Relaxed structures from a DFT study of an O vacancy near the interface of HfO2/SiO2 on Si(110)

They can include metastable forms and reference structures, such as a clean host or a free molecule. Learned potentials proposed many of the starting structures, and made any amorphous part.

A periodic cell (H4Hf34O129Si122), relaxed in r2SCAN:
289
Lattice="10.8885 0 0 0 11.549 0 -0.6497 0.8591 35.8661" pbc="T T T"
Si 2.346 5.865 0.178
Si 7.964 6.033 0.242
Si 2.496 9.885 0.246
Si 6.709 3.982 0.33
Si 1.134 7.928 0.317
Si 6.644 8.003 0.279
Si 7.85 10.058 0.36
Si 6.446 0.396 0.539
Si 8.053 2.068 0.516
Si 2.533 2.155 0.464
Si 1.044 3.957 0.541
Si 1.182 0.243 0.577
Si 3.861 5.991 2.096
Si 5.236 7.941 2.207
Si 3.818 9.835 2.236
Si 5.295 4.098 2.267
Si 9.264 6.012 2.258
Si 10.659 7.946 2.28
Si 9.265 9.885 2.294
Si 5.114 0.24 2.409
Si 9.367 2.13 2.429
Si 3.862 2.213 2.385
Si 10.626 4.088 2.447
Si 10.703 0.204 2.479
Si 2.517 6.027 4.133
Si 6.58 4.108 4.236
Si 7.928 6.035 4.207
Si 1.108 7.93 4.22
Si 6.537 7.936 4.194
Si 2.485 9.837 4.215
Si 7.918 9.85 4.236
Si 6.559 0.226 4.257
Si 2.463 2.198 4.285
Si 7.909 2.156 4.269
Si 1.126 4.132 4.317
Si 1.16 0.227 4.364
Si 3.833 6.031 6.122
Si 5.194 7.949 6.139
Si 5.187 0.247 6.159
Si 10.632 0.241 6.249
Si 3.834 2.182 6.191
Si 9.276 2.177 6.2
Si 5.197 4.106 6.15
Si 10.631 4.119 6.227
Si 9.26 6.038 6.152
Si 10.648 7.941 6.163
Si 3.836 9.866 6.156
Si 9.268 9.86 6.183
Si 6.53 0.255 8.079
Si 2.459 2.179 8.119
Si 7.904 2.18 8.126
Si 1.11 4.117 8.149
Si 6.532 4.102 8.089
Si 2.482 6.029 8.091
Si 7.876 6.046 8.06
Si 1.126 7.96 8.081
Si 6.504 7.959 8.093
Si 2.473 9.885 8.099
Si 7.889 9.871 8.113
Si 1.101 0.247 8.174
Si 9.282 6.087 9.934
Si 5.158 0.25 9.986
Si 9.315 2.191 10.032
Si 5.161 4.082 10.015
Si 5.121 7.967 10.024
Si 10.651 7.986 9.994
Si 9.254 9.879 10.045
Si 10.615 0.245 10.103
Si 3.765 2.174 10.076
Si 10.604 4.155 10.058
Si 3.797 6.002 10.074
Si 3.768 9.899 10.078
Si 6.709 4.105 11.789
Si 7.893 6.098 11.795
Si 6.621 11.824 11.808
Si 2.241 2.22 11.933
Si 7.974 2.151 11.947
Si 1.122 7.936 11.918
Si 6.503 7.991 11.915
Si 2.418 6.003 12.032
Si 2.38 9.936 12.039
Si 7.956 9.864 12.023
Si 0.906 4.131 12.092
Si 0.958 11.806 12.125
Si 5.115 0.559 13.517
Si 5.279 4.224 13.547
Si 3.77 2.445 13.614
Si 9.094 6.021 13.77
Si -0.216 7.744 13.808
Si 5.113 8.132 13.827
Si 3.941 10.143 13.8
Si 3.91 6.071 13.884
Si 10.282 4.022 14.02
Si 9.386 9.69 13.989
Si 9.014 1.982 14.082
Si 10.538 11.783 14.177
H 5.798 0.815 14.785
H 8.132 6.21 14.894
O 3.28 2.793 15.184
O 5.595 4.042 15.203
O 0.708 7.442 15.179
O 6.021 8.411 15.166
O 8.519 9.206 15.311
O 8.022 1.687 15.399
O 3.408 5.479 15.378
O 3.591 10.496 15.38
O 0.187 4.213 15.485
O 0.366 0.548 15.642
Si 4.086 4.052 15.888
Si 7.065 9.312 15.993
O 6.755 10.903 16.044
O 0.238 9.725 16.311
Si 1.022 8.338 16.478
Si 7.491 0.698 16.592
O 2.599 8.571 16.725
Si 3.21 10.079 16.878
Si -0.15 4.394 17.02
Si 0.507 11.203 17.059
O 9.397 5.277 17.294
O 2.126 11.136 17.433
O 4.108 3.9 17.48
O 7.018 8.681 17.461
O 6.426 1.457 17.567
O 8.702 11.787 17.555
O 10.556 2.956 17.79
O 1.067 5.1 17.846
O 0.503 7.721 17.873
O 4.392 9.997 17.992
Si 8.651 5.862 18.587
O 7.078 6.064 18.628
O 9.117 7.427 18.958
Si 6.624 1.864 19.123
O 2.053 2.363 19.108
Si 0.46 2.65 19.147
O 7.291 3.317 19.22
Si -0.215 7.879 19.281
Hf 6.998 8.201 19.3
Hf 9.532 11.276 19.257
Hf 3.823 3.633 19.393
Si 1.257 5.365 19.431
Si 4.4 9.523 19.544
O 4.744 7.903 19.636
O 8.229 9.769 19.714
O 2.78 5.371 19.811
O 5.152 2.001 19.87
O 7.554 0.806 19.954
O -0.109 1.418 20.029
O 9.03 5.102 19.99
O 0.455 4.042 20.14
O 0.445 6.602 20.098
O -0.134 9.271 20.068
O 5.83 9.948 20.241
O 3.121 10.061 20.335
O 5.082 4.899 20.462
Hf 7.049 4.673 20.634
O 6.792 6.831 21.004
Hf 1.89 1.335 21.183
O 3.223 2.865 21.228
Hf 4.608 6.715 21.406
Hf 7.271 10.884 21.401
O 9.34 11.273 21.424
Hf 10.11 4.963 21.824
O 6.515 3.148 21.988
O 3.118 7.955 21.988
O 0.917 11.133 21.993
Hf 4.81 2.071 22.132
O 9.676 7.299 22.114
Hf 10.152 9.404 22.174
O 3.374 12.012 22.189
Hf 2.614 9.961 22.282
O 7.973 9.198 22.402
O 8.116 5.119 22.493
O 5.868 11.845 22.498
O 9.646 3.147 22.662
O 1.156 2.117 22.806
O 0.809 5.471 22.755
O 3.568 5.6 22.791
Hf 7.795 7.19 22.818
O 1.029 8.744 23.044
Hf 10.232 0.924 23.114
O 5.693 7.45 23.098
Hf 1.907 6.936 23.439
O 8.333 1.156 23.57
Hf 7.759 3.064 23.628
O 3.847 2.937 23.777
O 3.924 9.929 23.85
O 9.82 10.526 23.82
O 6.086 4.732 24.408
Hf 4.113 4.837 24.537
Hf 5.148 11.588 24.512
O 6.106 1.867 24.604
O 6.467 10.027 24.626
Hf 2.034 2.255 24.728
Hf 5.019 8.433 24.706
O 8.384 6.824 24.765
O 3.432 7.099 24.846
O 0.272 1.123 24.945
O 3.297 0.721 25.234
O 2.157 4.249 25.269
O 0.734 6.684 25.307
Hf 8.43 10.358 25.433
O 8.029 3.499 25.601
Hf 7.232 5.421 26.016
O 9.999 9.201 26.003
O 5.935 7.041 26.06
Hf 9.91 7.297 26.11
O 8.924 11.959 26.358
Hf 6.503 2.292 26.61
O 5.509 11.767 26.572
O 3.956 5.397 26.667
O 4.63 9.23 26.654
O 1.687 1.972 26.845
Hf 1.819 5.619 26.804
Hf -0.022 12.017 26.957
O 4.465 2.504 27.127
O 7.53 9.609 27.073
O 6.272 4.24 27.324
O 8.683 6.083 27.302
O 1.788 10.796 27.335
Hf 3.355 0.72 27.354
Hf 4.517 7.317 27.512
O 0.212 4.605 27.558
O 2.507 7.527 27.6
Hf 5.917 10.151 27.941
O -0.038 7.342 27.968
Hf 1.149 9.015 28.239
O -0.386 1.702 28.387
Hf 4.477 4.117 28.382
O 2.528 4.461 28.447
O -0.48 10.416 28.444
O 6.868 1.769 28.459
Hf 1.087 2.974 28.672
O 4.403 11.388 28.949
Hf 9.835 5.618 28.973
O 4.954 6.003 29.043
O 5.466 8.468 28.972
O 2.673 1.73 29.218
O 7.979 11.285 29.451
O 8.289 4.596 29.705
Si 9.436 10.596 29.738
Si 7.323 1.177 29.874
O 0.237 4.273 30.116
O 1.725 8.943 30.067
O 9.029 9.139 30.213
O 4.676 3.235 30.294
Hf 4.124 1.073 30.552
O 8.386 2.148 30.584
O 9.788 6.752 30.595
Hf 5.38 7.147 30.666
O 6.065 0.894 30.841
O 10.261 11.435 30.838
Si 8.187 3.699 31.04
O 7.245 7.403 31.115
Si 8.786 7.871 31.168
O 3.978 8.328 31.336
Si 2.386 8.435 31.479
O 0.398 2.241 31.611
Si 0.061 3.835 31.691
Si 5.186 3.978 31.7
O 4.822 5.527 31.715
O 6.789 3.83 31.831
O 1.766 6.994 31.887
Si -0.3 0.838 32.092
O 9.396 4.048 32.082
O 3.262 11.733 32.081
O 1.086 4.615 32.665
O 9.068 8.38 32.679
O 2.022 9.451 32.67
O 4.412 3.052 32.806
O 9.233 1.1 32.929
O 0.792 11.684 33.033
Si 2.244 10.99 33.108
Si 1.247 6.165 33.169
O -0.231 6.595 33.642
Si 9.563 7.7 34.043
Si 4.309 3.052 34.44
Si 8.925 1.156 34.51
O 2.221 6.405 34.466
O 2.686 10.968 34.68
O 8.349 6.962 34.82
O 8.107 2.5 34.924
O 2.762 3.075 34.917
O 5.069 4.41 34.926
O 8.138 11.341 34.92
O 4.984 1.687 35.008
O 10.244 8.842 34.964
H 5.081 8.856 34.961
O -0.533 1.259 35.217
H -0.554 4.645 35.27

A periodic cell (H4Hf34O129Si122, charge +2), relaxed in r2SCAN:
289
Lattice="10.8885 0 0 0 11.549 0 -0.6497 0.8591 35.8661" pbc="T T T"
Si 2.342 5.85 0.174
Si 7.956 6.016 0.214
Si 2.486 9.87 0.245
Si 6.703 3.963 0.304
Si 1.133 7.911 0.313
Si 6.64 7.985 0.256
Si 7.849 10.036 0.339
Si 6.448 0.372 0.533
Si 2.524 2.134 0.457
Si 8.045 2.054 0.508
Si 1.042 3.94 0.528
Si 1.172 0.226 0.564
Si 3.867 5.97 2.078
Si 5.297 4.078 2.245
Si 9.262 5.988 2.232
Si 5.239 7.918 2.187
Si 3.827 9.813 2.216
Si 10.654 7.923 2.266
Si 9.262 9.86 2.272
Si 5.118 0.217 2.405
Si 9.364 2.112 2.417
Si 3.87 2.191 2.366
Si 10.623 4.067 2.431
Si 10.691 0.183 2.454
Si 2.522 6.002 4.105
Si 6.584 4.085 4.214
Si 7.933 6.009 4.182
Si 1.117 7.905 4.194
Si 6.543 7.908 4.172
Si 2.491 9.812 4.183
Si 7.919 9.823 4.213
Si 1.171 0.203 4.317
Si 6.565 0.201 4.254
Si 7.907 2.134 4.254
Si 2.47 2.174 4.258
Si 1.135 4.106 4.292
Si 5.2 4.08 6.125
Si 3.838 6.001 6.09
Si 9.281 6.01 6.118
Si 5.2 7.917 6.115
Si 10.664 7.914 6.134
Si 3.85 9.838 6.117
Si 9.283 9.83 6.147
Si 5.195 0.222 6.16
Si 10.641 0.215 6.187
Si 3.842 2.155 6.164
Si 9.288 2.15 6.172
Si 10.641 4.088 6.198
Si 7.899 6.015 8.021
Si 2.485 9.857 8.047
Si 1.113 0.217 8.096
Si 6.556 0.231 8.079
Si 2.474 2.151 8.091
Si 7.916 2.161 8.095
Si 1.112 4.083 8.124
Si 6.555 4.08 8.051
Si 2.49 5.984 8.053
Si 1.144 7.924 8.051
Si 6.529 7.925 8.059
Si 7.903 9.841 8.072
Si 9.27 6.052 9.917
Si 10.647 7.941 9.946
Si 3.835 2.16 10.019
Si 9.312 2.18 10.007
Si 5.229 4.054 10
Si 10.621 4.134 10.048
Si 3.828 5.951 10.013
Si 5.124 7.91 9.97
Si 9.246 9.828 10.011
Si 3.83 9.87 9.99
Si 5.222 11.782 10.019
Si 10.583 11.773 9.975
Si 6.745 4.039 11.825
Si 7.878 6.063 11.785
Si 1.138 7.885 11.846
Si 1.083 11.827 11.846
Si 2.355 2.241 11.876
Si 6.414 7.915 11.913
Si 7.88 9.733 11.946
Si 2.369 9.89 11.865
Si 6.652 11.771 11.904
Si 8.057 2.099 11.989
Si 2.495 5.998 11.979
Si 0.992 4.141 12.053
Si 5.128 0.472 13.634
Si 3.817 2.399 13.639
Si 5.311 4.194 13.588
Si 9.125 6.021 13.726
Si 3.816 10.119 13.655
Si -0.141 7.673 13.755
Si -0.053 0.493 13.869
Si 3.923 6.042 13.891
Si 5.038 8.153 13.877
Si 9.21 9.388 13.892
Si 10.432 4.16 14
Si 9.257 2.16 14.07
O 9.684 10.92 14.187
H 8.222 6.154 14.904
H 5.703 0.485 14.992
O 0.79 7.382 15.148
O 3.261 2.742 15.197
O 5.823 8.682 15.231
O 8.43 8.833 15.229
O 5.571 4.01 15.255
O 3.087 10.538 15.271
O 8.391 1.693 15.402
O 3.369 5.437 15.356
O 0.283 4.365 15.487
Si 1.419 11.237 15.623
O 0.575 9.848 15.711
Si 4.046 4.027 15.908
Si 7.097 9.289 16.015
O 7.187 10.904 16.064
Si 1.029 8.421 16.341
Si 7.936 0.69 16.603
O 2.563 8.614 16.887
Si -0.038 4.528 17.03
Si 3.146 10.126 16.968
O 2.026 11.325 17.186
O 9.476 5.345 17.356
O 6.837 1.468 17.508
O 4.032 3.912 17.497
O 6.961 8.686 17.485
O 9.177 11.791 17.576
O -0.139 3.053 17.748
O 0.163 8.186 17.66
O 1.154 5.306 17.827
O 4.332 10.157 18.03
Si 8.689 5.915 18.633
O 7.108 6.068 18.647
O 9.089 7.494 19.017
Si 6.763 1.899 19.064
O 2.11 2.409 19.227
Si 0.526 2.729 19.171
Si -0.266 8.069 19.192
O 7.488 3.315 19.289
Hf 6.956 8.207 19.337
Hf 3.895 3.609 19.434
Si 1.333 5.511 19.428
Hf 9.467 11.297 19.467
O 5.24 2.045 19.61
O 4.715 7.982 19.629
Si 4.372 9.598 19.598
O 8.17 9.795 19.762
O 7.618 0.781 19.94
O 2.831 5.426 19.892
O 0.582 6.868 19.906
O -0.064 1.449 19.974
O -0.189 9.462 20.01
O 0.48 4.173 20.099
O 9.067 5.197 20.053
O 5.794 10.023 20.272
O 5.122 4.927 20.45
O 3.089 10.16 20.364
Hf 7.066 4.684 20.646
O 6.771 6.862 21.009
Hf 1.938 1.389 21.286
O 3.383 2.837 21.298
Hf 4.556 6.713 21.417
Hf 7.207 10.898 21.483
O 9.289 11.337 21.532
Hf 10.1 4.94 21.854
O 6.488 3.146 21.989
O 3.103 8.007 21.989
O 0.903 11.187 22.028
O 9.672 7.366 22.134
Hf 10.142 9.446 22.241
Hf 2.605 10.001 22.344
O 7.941 9.235 22.424
O 3.361 12.048 22.361
Hf 4.824 2.117 22.456
O 8.1 5.133 22.513
O 5.844 11.83 22.574
O 9.634 3.153 22.683
O 0.821 5.529 22.673
O 3.549 5.638 22.822
Hf 7.777 7.217 22.822
O 1.147 2.182 22.864
O 5.675 7.467 23.104
O 1.024 8.795 23.074
Hf 10.223 0.966 23.21
Hf 1.888 6.971 23.455
Hf 7.734 3.102 23.645
O 8.321 1.211 23.666
O 3.746 3.038 23.91
O 3.904 9.921 23.914
O 9.805 10.535 23.872
O 6.027 4.753 24.427
O 5.957 1.908 24.527
Hf 4.059 4.94 24.637
Hf 5.111 11.537 24.606
Hf 5.034 8.421 24.745
O 6.471 10.004 24.659
Hf 2.002 2.311 24.845
O 8.344 6.844 24.765
O 3.418 7.128 24.85
O 0.245 1.154 25.009
O 3.28 0.745 25.312
O 0.713 6.688 25.279
O 2.089 4.308 25.357
Hf 8.416 10.332 25.51
O 7.958 3.496 25.614
Hf 7.191 5.436 26.04
O 10.004 9.181 26.044
O 5.891 7.041 26.095
Hf 9.893 7.28 26.099
O 8.91 11.942 26.404
Hf 6.421 2.318 26.62
O 5.581 11.808 26.598
O 3.883 5.463 26.735
O 4.653 9.274 26.69
O 1.645 1.986 26.92
Hf 1.733 5.67 26.908
Hf -0.053 12.024 27.027
O 7.524 9.569 27.123
O 4.41 2.525 27.164
O 6.197 4.281 27.322
O 8.656 6.091 27.3
Hf 3.308 0.736 27.432
O 1.751 10.811 27.396
O 0.156 4.565 27.599
Hf 4.496 7.367 27.575
O 2.503 7.596 27.627
O 0.028 7.243 27.915
Hf 5.938 10.17 28.019
Hf 1.102 9.02 28.26
Hf 4.426 4.153 28.423
O -0.421 1.695 28.458
O 6.851 1.887 28.465
O 2.474 4.481 28.507
O 10.343 10.389 28.464
Hf 1.038 2.982 28.759
Hf 9.783 5.613 28.995
O 5.47 8.495 29.027
O 4.404 11.42 28.974
O 4.917 6.03 29.091
O 2.645 1.734 29.27
O 7.919 11.346 29.381
Si 9.347 10.608 29.736
O 8.237 4.629 29.752
Si 7.297 1.241 29.862
O 1.661 8.938 30.085
O 0.189 4.321 30.153
O 8.834 9.19 30.223
O 4.653 3.263 30.31
O 9.754 6.84 30.535
Hf 4.111 1.099 30.602
O 8.37 2.18 30.595
Hf 5.342 7.145 30.733
O 6.055 0.934 30.839
O 10.185 11.433 30.832
Si 8.153 3.719 31.083
O 7.208 7.366 31.195
Si 8.727 7.9 31.179
O 3.933 8.345 31.339
Si 2.339 8.427 31.492
O 0.358 2.249 31.558
Si 0.028 3.843 31.72
Si 5.155 3.981 31.732
O 4.776 5.525 31.767
O 6.757 3.836 31.872
O 1.747 6.971 31.881
Si -0.333 0.843 32.069
O 9.368 4.064 32.12
O 3.257 11.701 32.088
O 1.074 4.594 32.688
O 9.081 8.404 32.671
O 1.967 9.437 32.684
O 4.384 3.006 32.798
O 9.215 1.119 32.919
O 0.777 11.697 32.989
Si 2.214 10.978 33.105
Si 1.238 6.152 33.174
O -0.242 6.588 33.63
Si 9.558 7.702 34.032
Si 4.294 3.015 34.438
Si 8.921 1.147 34.502
O 2.217 6.399 34.461
O 2.656 10.966 34.673
O 8.336 6.96 34.791
O 8.11 2.491 34.925
O 2.748 3.047 34.908
O 5.061 4.376 34.905
H 5.069 8.841 34.944
O 8.137 11.328 34.903
O 4.972 1.655 35.008
O 10.241 8.832 34.965
O -0.527 1.237 35.192
H -0.557 4.63 35.258

A periodic cell (H4Hf34O129Si122), relaxed in r2SCAN:
289
Lattice="10.8885 0 0 0 11.549 0 -0.6497 0.8591 35.8661" pbc="T T T"
Si 2.391 5.872 0.159
Si 2.534 9.885 0.241
Si 6.749 3.985 0.336
Si 8.008 6.024 0.268
Si 1.169 7.93 0.304
Si 6.703 8.003 0.257
Si 7.898 10.062 0.342
Si 6.491 0.402 0.524
Si 8.096 2.075 0.508
Si 2.578 2.161 0.465
Si 1.094 3.964 0.532
Si 1.225 0.251 0.557
Si 3.917 5.995 2.075
Si 5.295 7.942 2.181
Si 3.874 9.835 2.221
Si 5.346 4.101 2.267
Si 9.323 6.012 2.268
Si 10.715 7.946 2.274
Si 9.322 9.886 2.273
Si 5.172 0.24 2.4
Si 9.427 2.131 2.413
Si 3.922 2.214 2.374
Si 10.684 4.089 2.441
Si 10.76 0.204 2.456
Si 2.583 6.027 4.112
Si 6.629 0.225 4.244
Si 6.65 4.111 4.224
Si 7.997 6.037 4.209
Si 1.178 7.932 4.205
Si 6.606 7.935 4.162
Si 2.557 9.836 4.201
Si 7.986 9.849 4.216
Si 1.235 0.227 4.321
Si 2.534 2.199 4.27
Si 7.977 2.158 4.256
Si 1.197 4.13 4.301
Si 5.278 4.11 6.137
Si 3.906 6.029 6.096
Si 9.347 6.038 6.142
Si 5.272 7.943 6.101
Si 10.73 7.943 6.149
Si 3.922 9.863 6.135
Si 5.271 0.247 6.153
Si 10.715 0.242 6.191
Si 3.923 2.184 6.163
Si 9.357 2.178 6.18
Si 10.712 4.118 6.215
Si 9.349 9.861 6.154
Si 6.6 7.951 8.036
Si 1.211 0.251 8.082
Si 6.622 0.26 8.073
Si 2.563 2.187 8.085
Si 7.995 2.184 8.111
Si 1.2 4.108 8.134
Si 6.629 4.107 8.067
Si 2.567 6.024 8.069
Si 7.978 6.043 8.053
Si 1.216 7.962 8.064
Si 2.573 9.881 8.079
Si 7.972 9.869 8.08
Si 9.407 6.064 9.917
Si 10.706 0.243 9.958
Si 5.255 0.268 9.987
Si 3.88 2.199 10.038
Si 9.399 2.183 10.025
Si 5.292 4.098 10.008
Si 3.902 6 10.037
Si -0.145 7.985 9.976
Si 5.235 7.955 9.958
Si 3.895 9.896 10.05
Si 9.345 9.885 10.002
Si -0.172 4.136 10.06
Si 6.842 4.114 11.803
Si 8.092 6.082 11.819
Si 6.696 7.952 11.779
Si 6.652 0.295 11.863
Si 2.359 2.232 11.877
Si 1.243 7.939 11.879
Si 1.107 11.799 11.89
Si 8.073 2.143 11.969
Si 2.534 6.006 11.997
Si 2.517 9.912 12.006
Si 8.019 9.904 11.963
Si 1.017 4.134 12.109
Si 5.369 4.173 13.531
Si 5.148 0.508 13.626
Si 3.833 2.416 13.613
Si 5.376 8.063 13.673
Si 4.057 6.072 13.813
Si 9.298 6.099 13.825
Si -0.067 7.903 13.786
Si 4.11 9.989 13.767
Si 9.475 9.779 13.871
Si -0.177 11.831 13.853
Si 9.159 2.001 14.097
Si 10.435 4.073 14.107
H 5.859 0.765 14.882
H 8.315 6.29 14.93
O 6.376 8.368 14.938
O 0.977 0.56 15.03
O 3.292 2.855 15.143
O 5.646 4.027 15.198
O 0.86 8.024 15.17
O 3.515 5.548 15.316
O 8.78 9.341 15.316
O 8.208 1.56 15.403
O 3.911 9.792 15.398
O 0.32 4.293 15.573
Si 4.124 4.1 15.852
Si 7.283 9.247 15.935
O 6.875 10.813 16.101
Si 7.627 0.62 16.618
Si 0.929 8.706 16.626
Si 1.151 11.674 16.582
O 0.373 10.236 16.674
Si 3.464 9.982 16.915
O 2.708 11.412 16.974
Si -0.071 4.332 17.132
O 2.443 8.745 17.193
O 7.179 8.482 17.337
O 4.085 3.96 17.439
O 9.424 5.139 17.383
O 6.527 1.414 17.526
O 8.832 11.703 17.61
O -0.305 2.833 17.686
O 0.031 7.899 17.671
O 1.071 5.063 18.014
O 4.561 9.948 18.111
Si 0.633 1.639 18.244
O 7.067 5.804 18.612
Si 8.656 5.642 18.688
O 2.004 2.204 18.963
Si 6.532 1.76 19.115
O 8.999 7.238 19.078
Hf 6.874 7.862 19.152
Si 10.499 7.896 19.214
Hf 3.666 3.659 19.331
O 7.351 3.107 19.369
Hf 9.138 11.061 19.455
O -0.043 0.88 19.567
Si 1.231 5.4 19.611
O 4.794 7.868 19.632
Si 4.251 9.448 19.643
O 5.025 2.019 19.755
O 7.267 0.541 19.942
O 2.813 5.49 19.855
O 10.393 9.345 19.934
O 7.732 9.552 19.858
O 0.545 6.833 19.99
O 9.006 4.934 20.104
O 2.748 9.754 20.105
O 0.559 4.202 20.469
O 5.03 4.74 20.484
Hf 7.001 4.502 20.736
O 5.239 10.069 20.762
Hf 1.605 1.439 21.036
O 6.719 6.669 20.994
O 2.994 2.921 21.126
Hf 4.497 6.599 21.4
O 9.06 11.243 21.484
Hf 6.924 10.724 21.592
O 3.172 11.997 21.756
Hf 10.1 4.59 21.922
Hf 4.582 2.062 21.972
O 3.094 7.92 21.994
O 0.729 11.158 21.973
O 6.386 3.018 22.062
O 9.55 7.398 22.068
Hf 2.495 9.962 22.111
Hf 10.004 9.38 22.198
O 8.082 4.975 22.537
O 7.804 9.169 22.577
O 5.66 11.967 22.611
O 9.444 2.812 22.681
O 1.015 2.119 22.812
O 3.415 5.534 22.781
Hf 7.744 7.085 22.796
O 0.953 8.736 22.914
O 0.54 5.498 22.954
O 5.611 7.362 23.079
Hf 10.152 0.822 23.212
Hf 1.789 6.938 23.428
O 3.756 2.848 23.716
Hf 7.582 2.854 23.741
O 3.785 9.982 23.735
O 8.231 0.906 23.861
O 9.797 10.435 23.864
O 5.978 4.645 24.437
Hf 4.014 4.791 24.521
Hf 4.881 8.454 24.598
O 6.289 10.086 24.606
Hf 4.97 11.635 24.561
Hf 1.902 2.256 24.724
O 8.337 6.71 24.741
O 6.056 1.831 24.782
O 3.33 7.088 24.815
O 0.186 1.098 24.994
O 3.127 0.731 25.241
O 2.073 4.241 25.252
O 0.676 6.773 25.338
Hf 8.282 10.511 25.381
O 7.96 3.481 25.633
Hf 7.153 5.415 25.997
O 5.863 7.049 25.98
O 9.73 9.204 25.999
Hf 9.797 7.321 26.109
O 8.867 12.003 26.466
O 3.886 5.383 26.632
O 4.511 9.207 26.576
O 5.266 11.778 26.622
Hf 6.442 2.313 26.727
Hf 1.743 5.645 26.782
O 1.589 2.017 26.868
O 7.37 9.797 27.044
Hf -0.114 12.038 27.038
O 4.395 2.539 27.162
O 8.578 6.115 27.316
Hf 3.249 0.765 27.393
O 6.229 4.249 27.387
Hf 4.454 7.309 27.44
O 1.735 10.809 27.362
O 0.135 4.64 27.551
O 2.44 7.52 27.588
Hf 5.73 10.174 27.899
O -0.129 7.389 27.975
Hf 1.115 9.017 28.251
Hf 4.392 4.151 28.402
O 6.798 1.629 28.515
O -0.44 1.729 28.473
O 2.452 4.528 28.457
O -0.507 10.433 28.464
Hf 1.029 3.018 28.685
O 5.349 8.474 28.919
Hf 9.768 5.651 28.965
O 4.895 6.031 29.011
O 4.293 11.408 28.999
O 2.628 1.806 29.243
O 8.018 11.27 29.631
O 8.249 4.598 29.712
Si 9.485 10.612 29.813
Si 7.297 1.137 29.958
O 0.192 4.32 30.118
O 1.728 8.957 30.064
O 4.673 3.268 30.3
O 9.177 9.136 30.289
Hf 4.097 1.113 30.572
O 8.335 2.167 30.619
O 9.74 6.716 30.64
Hf 5.347 7.193 30.618
O 6.021 0.888 30.912
O -0.511 11.45 30.864
O 7.214 7.498 31.035
Si 8.164 3.72 31.058
Si 8.774 7.874 31.188
O 3.985 8.38 31.357
Si 2.39 8.469 31.479
O 0.419 2.286 31.615
Si 0.047 3.874 31.689
Si 5.179 4.024 31.697
O 4.812 5.571 31.691
O 6.778 3.878 31.865
O 1.789 7.018 31.879
Si -0.245 0.875 32.11
O 9.383 4.06 32.096
O 3.267 11.758 32.101
O 1.091 4.641 32.655
O 8.994 8.339 32.725
O 1.991 9.483 32.664
O 4.411 3.093 32.807
O 9.269 1.116 32.922
Si 2.261 11.009 33.124
O 0.831 11.753 33.095
Si 1.278 6.185 33.157
O -0.189 6.624 33.645
Si 9.578 7.692 34.063
Si 4.343 3.071 34.436
O 2.263 6.412 34.45
Si 8.959 1.176 34.498
O 2.737 10.95 34.686
O 8.132 2.516 34.908
O 2.799 3.089 34.919
O 5.106 4.425 34.933
O 8.415 6.91 34.871
H 5.146 8.842 34.935
O 8.185 11.353 34.908
O 5.023 1.705 35.001
O -0.631 8.85 34.971
O -0.509 1.298 35.222
H -0.504 4.644 35.263
